Relaxed surfaces of STeMg2 (Pna21)

Miller indices refer to the conventional cell with roughly a = 7.4 Å, b = 8.6 Å, c = 6.9 Å. A slab's termination, or an adsorbate's site, needn't be the most stable one. Unless it was free, the lattice is the bulk crystal's, which may come from another functional.

A (010) slab (16 Mg, 8 S and 8 Te atoms), relaxed in r2SCAN+rVV10:
32
Lattice="6.9182 0 0 0 7.4187 0 0 0 29.6037" pbc="T T F"
Te 3.416 3.239 7.034
S 6.892 0.508 7.316
Mg 2.278 0.871 7.63
Mg 5.92 2.599 7.881
Mg 6.291 6.608 9.236
S 0.005 4.218 9.43
Mg 2.491 4.142 9.49
Te 3.5 6.742 9.522
Mg 5.946 3.264 11.483
Te 0.019 0.668 11.564
S 3.481 3.166 11.55
Mg 2.807 0.798 11.786
Mg 2.813 4.494 13.521
S 3.482 6.859 13.723
Te 0.032 4.392 13.797
Mg 5.93 6.97 13.89
Mg 2.471 0.449 15.713
Te 3.491 3.027 15.807
S 0.023 0.56 15.881
Mg 6.272 2.924 16.083
Mg 6.266 6.62 17.818
Te 3.478 6.75 18.04
Mg 2.487 4.155 18.121
S 0.022 4.252 18.053
Te 0.04 0.677 20.082
Mg 5.95 3.277 20.114
S 3.464 3.201 20.173
Mg 2.832 0.811 20.368
Mg 2.46 4.82 21.722
Mg 5.737 6.548 21.974
S 3.433 6.91 22.287
Te 6.875 4.18 22.57

A (010) slab (16 Mg, 8 S and 8 Te atoms), relaxed in r2SCAN+rVV10:
32
Lattice="6.9182 0 0 0 7.4187 0 0 0 29.6006" pbc="T T F"
Te 6.816 4.189 7.042
S 3.436 6.893 7.303
Mg 2.468 4.77 7.621
Mg 5.707 6.536 7.873
Mg 2.474 0.49 9.249
S 0.007 0.525 9.454
Te 3.494 3.044 9.489
Mg 6.315 2.955 9.483
S 0.019 4.285 11.511
Mg 6.297 6.678 11.489
Te 3.493 6.773 11.61
Mg 2.464 4.203 11.786
Mg 5.936 3.286 13.518
Te 0.042 0.72 13.755
S 3.494 3.179 13.755
Mg 2.836 0.808 13.888
Mg 2.836 4.517 15.712
Te 0.042 4.43 15.846
S 3.494 6.889 15.846
Mg 5.936 6.996 16.083
Mg 2.464 0.494 17.815
Te 3.493 3.064 17.99
S 0.019 0.576 18.09
Mg 6.297 2.968 18.112
S 0.007 4.235 20.146
Mg 6.315 6.664 20.118
Te 3.494 6.753 20.112
Mg 2.474 4.2 20.352
Mg 5.707 2.826 21.728
Mg 2.468 1.06 21.98
S 3.436 3.183 22.298
Te 6.816 0.48 22.559

A (100) slab (16 Mg, 8 S and 8 Te atoms), relaxed in r2SCAN+rVV10:
32
Lattice="6.9182 0 0 0 8.5451 0 0 0 27.0064" pbc="T T F"
Te 3.286 7.477 6.895
S 3.404 3.182 7.386
Mg 5.796 7.286 7.737
Mg 5.621 3.373 8.06
Mg 2.508 5.217 8.283
Te 0.035 1.048 8.621
Mg 2.874 1.145 8.555
S 0.015 5.333 8.593
Te 3.527 5.376 10.915
S 3.507 1.083 11.011
Mg 6.322 5.514 10.994
Mg 5.946 0.899 11.221
Mg 2.518 7.672 12.087
Mg 2.88 3.065 12.337
S 0.07 7.49 12.277
Te 0.08 3.207 12.352
S 3.529 3.217 14.729
Mg 6.339 7.338 14.67
Te 3.539 7.479 14.654
Mg 5.977 3.399 14.92
Mg 2.487 5.172 15.785
Mg 2.863 1.241 16.012
S 0.048 5.356 15.995
Te 0.068 1.103 16.091
S 3.474 1.06 18.413
Te 3.495 5.321 18.385
Mg 6.333 5.418 18.452
Mg 5.967 0.944 18.723
Mg 2.162 7.645 18.946
Mg 2.337 3.014 19.269
S 6.863 7.454 19.62
Te 6.746 3.205 20.111

A (110) slab (16 Mg, 8 S and 8 Te atoms), relaxed in r2SCAN+rVV10 with the first 12 atoms held:
32
Lattice="6.9182 0 0 0 11.3162 0 0 0 24.5433" pbc="T T F"
Mg 6.233 2.056 10.167
Te 3.446 1.985 10.363
Mg 2.774 8.736 11.343
Te 6.905 8.532 11.387
Te 3.446 6.059 11.738
Mg 6.233 5.855 11.781
Te 6.905 1.29 12.762
Mg 2.774 1.218 12.958
S 3.442 10.178 13.229
Mg 5.89 10.108 13.425
Mg 2.431 5.052 14.118
S 6.901 5.256 14.076
Te 6.781 7.836 6.899
S 3.377 5.345 7.647
Mg 2.391 7.488 7.795
Mg 5.665 5.707 8.154
S 6.817 0.458 8.468
Mg 2.145 0.066 8.949
Mg 5.926 9.573 8.893
S 3.421 9.338 9.037
Mg 2.428 4.477 9.663
S 6.878 4.441 9.859
S 3.455 2.861 14.608
Mg 5.93 3.068 14.712
Mg 5.892 7.053 15.374
Mg 2.522 9.242 15.39
S 6.897 9.287 15.5
Te 3.343 6.703 16.157
Mg 2.469 1.83 16.568
Mg 5.954 11.097 16.878
Te 6.81 2.35 17.227
Te 3.35 10.796 17.547

A (210) slab (32 Mg, 16 S and 16 Te atoms), relaxed in r2SCAN+rVV10 with the first 24 atoms held:
64
Lattice="6.9182 0 0 0 18.631 0 0 0 27.2584" pbc="T T F"
Mg 6.233 13.784 11.285
Te 3.446 13.991 11.305
Te 6.905 16.456 11.713
Mg 2.774 16.663 11.733
Mg 6.233 2.808 12.005
Te 3.446 2.681 12.171
Mg 2.431 5.262 12.29
S 6.901 5.137 12.455
S 3.442 10.086 13.127
Mg 5.89 10.293 13.149
Mg 2.431 12.316 13.272
S 6.901 12.522 13.293
S 3.442 17.472 13.965
Mg 5.89 17.347 14.131
Te 6.905 1.297 14.25
Mg 2.774 1.169 14.415
Mg 6.233 5.945 14.687
Te 3.446 6.153 14.707
Te 6.905 8.617 15.116
Mg 2.774 8.825 15.136
Mg 6.233 13.601 15.408
Te 3.446 13.474 15.573
Mg 2.431 16.055 15.692
S 6.901 15.929 15.858
S 3.392 14.522 7.229
Te 6.826 17.163 7.193
Te 3.363 3.012 7.585
Mg 5.676 14.772 7.774
Mg 2.423 16.531 8.016
Te 6.834 5.84 8.093
Mg 5.948 3.299 8.349
Te 3.308 10.337 8.465
Mg 2.533 5.38 8.67
Mg 2.509 12.961 8.838
S 6.903 13.045 9.022
Mg 5.863 10.856 9.055
Mg 5.925 18.1 9.633
S 3.441 17.932 9.74
Mg 2.478 1.576 9.778
S 6.915 1.725 9.92
Mg 5.929 6.509 10.621
S 3.447 6.643 10.553
Te 0.005 9.121 10.871
Mg 2.839 9.06 10.896
S 3.449 2.27 16.486
Mg 5.932 2.379 16.64
S 6.897 4.658 16.671
Mg 2.46 4.522 16.776
S 3.431 9.534 17.415
Mg 5.902 9.446 17.583
Te 6.904 12.037 17.639
Mg 2.787 11.888 17.825
Mg 2.397 0.826 18.099
Te 3.459 16.937 18.143
Mg 6.324 16.945 18.124
Mg 5.898 5.982 18.456
Mg 2.23 7.811 18.671
Te 6.758 0.979 18.852
Te 3.358 5.401 19.24
S 6.856 8.002 19.236
Mg 5.593 13.631 19.449
Mg 2.132 14.942 19.552
S 3.377 12.963 19.897
S 6.83 15.539 20.026

A (320) slab (40 Mg, 20 S and 20 Te atoms), relaxed in r2SCAN+rVV10:
80
Lattice="6.9182 0 0 0 29.6196 0 0 0 23.3233" pbc="T T F"
Te 3.4 0.062 7.062
Te 6.885 18.321 7.11
Te 3.428 22.624 7.149
S 6.9 10.626 7.189
S 6.907 2.946 7.348
S 3.447 8.058 7.348
Te 6.897 25.508 7.326
S 3.474 15.724 7.491
Mg 2.276 2.465 7.592
Mg 5.896 0.851 7.703
Mg 5.692 8.663 7.723
Mg 2.214 10.038 7.656
Mg 5.996 23.035 7.917
Mg 5.778 15.984 7.973
Mg 2.484 17.806 8.004
Mg 2.574 25.073 8.001
Mg 6.323 11.942 9.128
Te 3.513 4.197 9.31
Te 0.049 6.794 9.309
Te 3.515 11.837 9.268
S 0.042 14.331 9.341
Mg 2.52 14.433 9.264
Mg 6.321 4.07 9.401
Mg 2.857 6.943 9.404
Mg 5.978 19.438 9.472
Mg 2.524 21.496 9.499
S 3.509 19.248 9.676
S 0.055 21.688 9.678
Mg 2.894 28.856 9.687
Te 0.073 29.002 9.74
Mg 6.007 26.396 9.79
S 3.523 26.457 9.771
Mg 2.492 2.852 11.526
S 3.512 8.081 11.533
Te 0.047 10.599 11.535
S 0.043 3.146 11.633
Mg 5.979 7.989 11.596
Mg 2.858 10.468 11.607
Mg 6.313 15.216 11.553
Te 0.049 17.94 11.627
S 3.502 0.607 11.69
Te 3.508 15.432 11.697
Mg 6.317 22.905 11.717
Mg 2.52 25.384 11.727
Mg 5.951 0.901 11.797
Mg 2.854 18.156 11.771
Te 3.507 22.774 11.788
S 0.053 25.291 11.79
Mg 2.548 6.976 13.533
Te 3.532 4.371 13.583
Mg 6.353 4.517 13.637
S 0.064 6.916 13.552
S 3.514 11.684 13.645
S 0.05 14.124 13.647
Mg 5.984 11.876 13.824
Mg 2.519 13.934 13.851
Mg 6.316 26.43 13.919
Mg 2.861 29.303 13.922
S 3.501 19.042 13.983
Te 3.508 26.579 14.015
Te 0.054 29.176 14.013
Mg 5.979 18.939 14.059
Te 0.056 21.535 14.055
Mg 2.864 21.431 14.195
Mg 6.033 8.3 15.322
Mg 5.943 15.566 15.319
Mg 2.319 17.389 15.35
Mg 2.537 10.337 15.406
Mg 2.437 2.902 15.621
Mg 2.233 24.71 15.601
Mg 5.735 1.288 15.731
Mg 5.674 23.335 15.668
S 0.015 17.649 15.832
S 3.448 0.807 15.975
Te 3.438 7.865 15.998
S 6.906 25.314 15.976
S 3.441 22.747 16.134
Te 6.887 10.749 16.174
Te 3.426 15.052 16.213
Te 6.859 3.691 16.261

A (120) slab (24 Mg, 12 S and 12 Te atoms), relaxed in r2SCAN+rVV10:
48
Lattice="6.9182 0 0 0 17.1221 0 0 0 23.4038" pbc="T T F"
Te 6.855 8.606 7.045
Te 6.798 4.297 7.123
S 6.869 12.83 7.274
S 6.861 17.072 7.343
Mg 2.221 17.042 7.744
Mg 2.417 4.533 7.893
Mg 2.145 12.58 7.999
Mg 2.394 8.633 8.11
Mg 5.967 10.87 8.338
Mg 6.324 14.935 8.313
Mg 6.368 1.974 8.57
Te 3.535 2.127 8.602
Mg 6.021 6.486 8.625
Te 3.533 14.839 8.642
S 3.485 6.547 8.727
S 3.493 10.713 8.736
S 0.083 6.387 10.947
S 0.061 2.13 11.005
Mg 2.55 6.402 11.007
Te 0.099 10.737 10.984
Te 0.079 15.069 11.069
Mg 2.502 1.917 11.204
Mg 2.903 10.921 11.153
Mg 2.857 15.017 11.388
Mg 6.317 4.269 12.016
Mg 5.961 0.247 12.2
Te 3.538 4.217 12.334
Mg 6.362 8.365 12.251
S 3.52 0.034 12.398
Te 3.558 8.549 12.42
Mg 6.009 12.884 12.397
S 3.542 12.899 12.457
S 0.034 8.573 14.668
S 0.026 12.739 14.677
Te 0.076 0.037 14.802
Mg 2.909 0.19 14.833
Te 0.074 4.448 14.762
Mg 2.562 12.801 14.779
Mg 2.865 4.351 15.091
Mg 2.508 8.416 15.066
Mg 5.853 10.653 15.293
Mg 5.604 6.706 15.405
Mg 5.876 14.753 15.511
Mg 5.681 2.245 15.66
S 3.402 2.215 16.061
S 3.41 6.456 16.129
Te 3.339 14.99 16.28
Te 3.396 10.68 16.359

A (110) slab (32 Mg, 16 S and 16 Te atoms), relaxed in r2SCAN+rVV10:
64
Lattice="6.9182 0 0 0 22.6324 0 0 0 25.962" pbc="T T F"
Te 6.868 19.928 6.953
Te 3.406 17.08 7.311
Mg 2.523 19.637 7.742
Mg 5.967 17.629 8.018
Te 6.863 1.375 8.248
Te 6.893 12.702 8.24
S 3.473 10.236 9.133
S 3.486 21.438 9.128
Mg 6.026 21.505 9.08
Mg 2.428 1.009 9.194
Mg 2.49 12.383 9.233
Mg 5.777 10.591 9.564
S 6.888 5.31 9.829
Mg 2.504 16.335 9.802
S 0.043 16.593 9.976
Mg 5.997 3.096 10.219
Mg 2.204 4.882 10.347
Mg 5.964 14.347 10.254
S 3.496 2.831 10.431
S 3.5 14.196 10.517
Mg 2.525 9.344 11.145
S 0.066 20.621 11.24
S 0.041 9.298 11.276
Mg 2.53 20.643 11.261
Mg 6.294 6.889 11.531
Te 3.535 18.116 11.709
Mg 6.336 18.276 11.666
Te 3.497 6.812 11.766
Te 0.064 2.114 12.689
Te 0.073 13.379 12.695
Mg 2.878 2.281 12.769
Mg 2.882 13.577 12.831
Mg 6.341 22.057 13.131
Mg 6.337 10.721 13.193
Te 3.523 10.887 13.273
Te 3.533 22.255 13.267
Te 0.038 6.19 14.196
Mg 2.876 17.358 14.296
Te 0.076 17.518 14.253
Mg 2.835 6.113 14.431
S 3.5 3.704 14.686
S 3.525 15.013 14.722
Mg 5.989 14.991 14.7
Mg 5.984 3.657 14.817
S 0.041 21.438 15.445
S 0.037 10.17 15.531
Mg 5.663 8.12 15.615
Mg 2.538 9.905 15.743
Mg 2.505 21.287 15.708
S 3.502 19.041 15.986
S 3.429 7.692 16.133
Mg 5.963 19.299 16.16
Mg 2.318 2.411 16.398
Mg 5.949 0.618 16.729
S 0.014 2.765 16.829
Mg 5.887 11.992 16.768
S 0.027 14.196 16.834
Mg 2.567 14.129 16.882
Te 3.434 0.3 17.722
Te 3.404 11.627 17.714
Mg 2.508 18.005 17.944
Mg 5.983 15.997 18.22
Te 6.865 18.554 18.651
Te 3.409 15.706 19.009

A (210) slab (64 Mg, 32 S and 32 Te atoms), relaxed in r2SCAN+rVV10:
128
Lattice="6.9182 0 0 0 37.2619 0 0 0 28.0961" pbc="T T F"
S 3.426 33.535 7.178
S 6.89 36.11 7.312
Mg 5.645 34.13 7.661
Mg 2.19 35.448 7.753
S 3.457 3.854 8.034
Te 6.868 6.452 7.961
S 3.442 22.363 8.103
Te 6.867 25.008 8.05
Te 3.407 10.909 8.414
Te 3.362 29.416 8.353
Mg 5.745 4.054 8.622
Mg 5.718 22.624 8.681
Mg 2.471 5.864 8.8
Te 6.88 13.732 8.941
Mg 2.46 24.367 8.88
Mg 2.91 32.089 9.045
Te 0.051 32.128 9.067
Mg 5.973 11.205 9.243
Mg 5.883 29.619 9.215
Te 3.363 18.181 9.271
Mg 6.3 37.221 9.367
Te 3.499 37.063 9.55
Mg 2.557 13.235 9.582
Mg 2.496 2.395 9.667
Mg 2.545 20.792 9.693
S 0.025 2.301 9.852
Mg 5.886 18.751 9.951
S 0.036 20.926 9.954
Mg 5.949 7.398 10.387
Mg 5.95 25.946 10.479
S 3.481 7.188 10.585
Mg 2.5 9.449 10.572
S 3.478 25.748 10.617
Mg 2.498 28.023 10.556
S 0.034 9.619 10.799
S 0.032 28.18 10.827
S 3.502 33.1 11.304
Mg 5.971 14.398 11.459
S 3.487 14.489 11.469
Mg 5.959 33.038 11.516
Te 0.046 35.64 11.617
Mg 2.874 16.904 11.691
Te 0.047 17.004 11.741
Mg 2.848 35.453 11.752
Te 3.508 3.221 12.136
Mg 6.303 2.993 12.156
Mg 6.321 21.674 12.246
Te 3.513 21.774 12.169
Te 0.043 5.698 12.391
Mg 2.835 5.897 12.593
Te 0.054 24.345 12.555
Mg 2.861 24.47 12.629
Te 3.508 10.567 12.935
Te 3.517 29.157 12.9
Mg 6.313 10.635 12.952
Mg 6.315 29.252 12.955
Mg 2.514 31.735 13.085
S 0.057 31.617 13.246
S 0.043 12.997 13.264
Mg 2.504 13.142 13.269
S 3.497 17.902 13.916
S 3.511 36.543 13.874
Mg 5.963 36.783 13.938
Mg 2.482 1.512 14.048
Mg 5.941 18.143 14.048
S 0.038 1.753 14.18
Mg 2.504 20.134 14.159
S 0.052 20.374 14.222
Mg 5.963 6.513 14.827
S 3.502 6.658 14.832
S 3.516 25.299 14.85
Mg 5.973 25.182 15.011
Mg 2.854 9.02 15.144
Mg 2.856 27.665 15.141
Te 0.048 9.088 15.161
Te 0.058 27.76 15.197
Mg 6.294 13.758 15.503
Mg 6.32 32.446 15.467
Te 3.513 32.572 15.541
Te 3.502 13.957 15.705
Mg 2.862 35.242 15.85
Mg 2.844 16.661 15.94
Te 0.053 35.143 15.927
Te 0.049 16.434 15.96
Mg 6.307 21.464 16.344
Te 3.507 2.651 16.355
Mg 6.333 2.75 16.405
Te 3.505 21.277 16.479
S 0.028 5.165 16.627
Mg 2.511 5.257 16.637
Mg 2.5 23.879 16.58
S 0.043 23.816 16.792
S 3.493 10.035 17.297
S 3.491 28.736 17.269
Mg 5.959 10.205 17.524
S 0.022 12.467 17.511
Mg 5.957 28.894 17.54
S 0.019 31.168 17.479
Mg 2.491 30.97 17.617
Mg 2.49 12.257 17.71
Mg 2.426 0.903 18.145
S 3.495 35.991 18.142
S 3.484 17.353 18.244
Mg 5.955 17.26 18.429
Mg 6.004 36.125 18.403
Mg 6.016 6.42 18.514
Te 0.039 19.854 18.546
Mg 2.841 19.695 18.729
Te 6.822 1.473 18.825
Mg 2.513 8.45 18.853
Mg 2.424 27.298 18.881
Te 3.51 24.788 19.029
Mg 6.369 24.828 19.051
Te 3.421 5.923 19.155
Mg 5.919 32.55 19.216
Mg 5.93 13.791 19.296
Mg 2.259 34.293 19.415
Mg 2.286 15.6 19.474
Te 6.866 8.746 19.682
Te 6.821 27.501 19.743
Te 3.408 31.908 20.046
S 6.901 34.553 19.993
Te 3.409 13.203 20.135
S 6.916 15.801 20.062
Mg 5.649 21.469 20.343
Mg 2.186 22.787 20.435
S 3.431 20.806 20.784
S 6.885 23.381 20.918
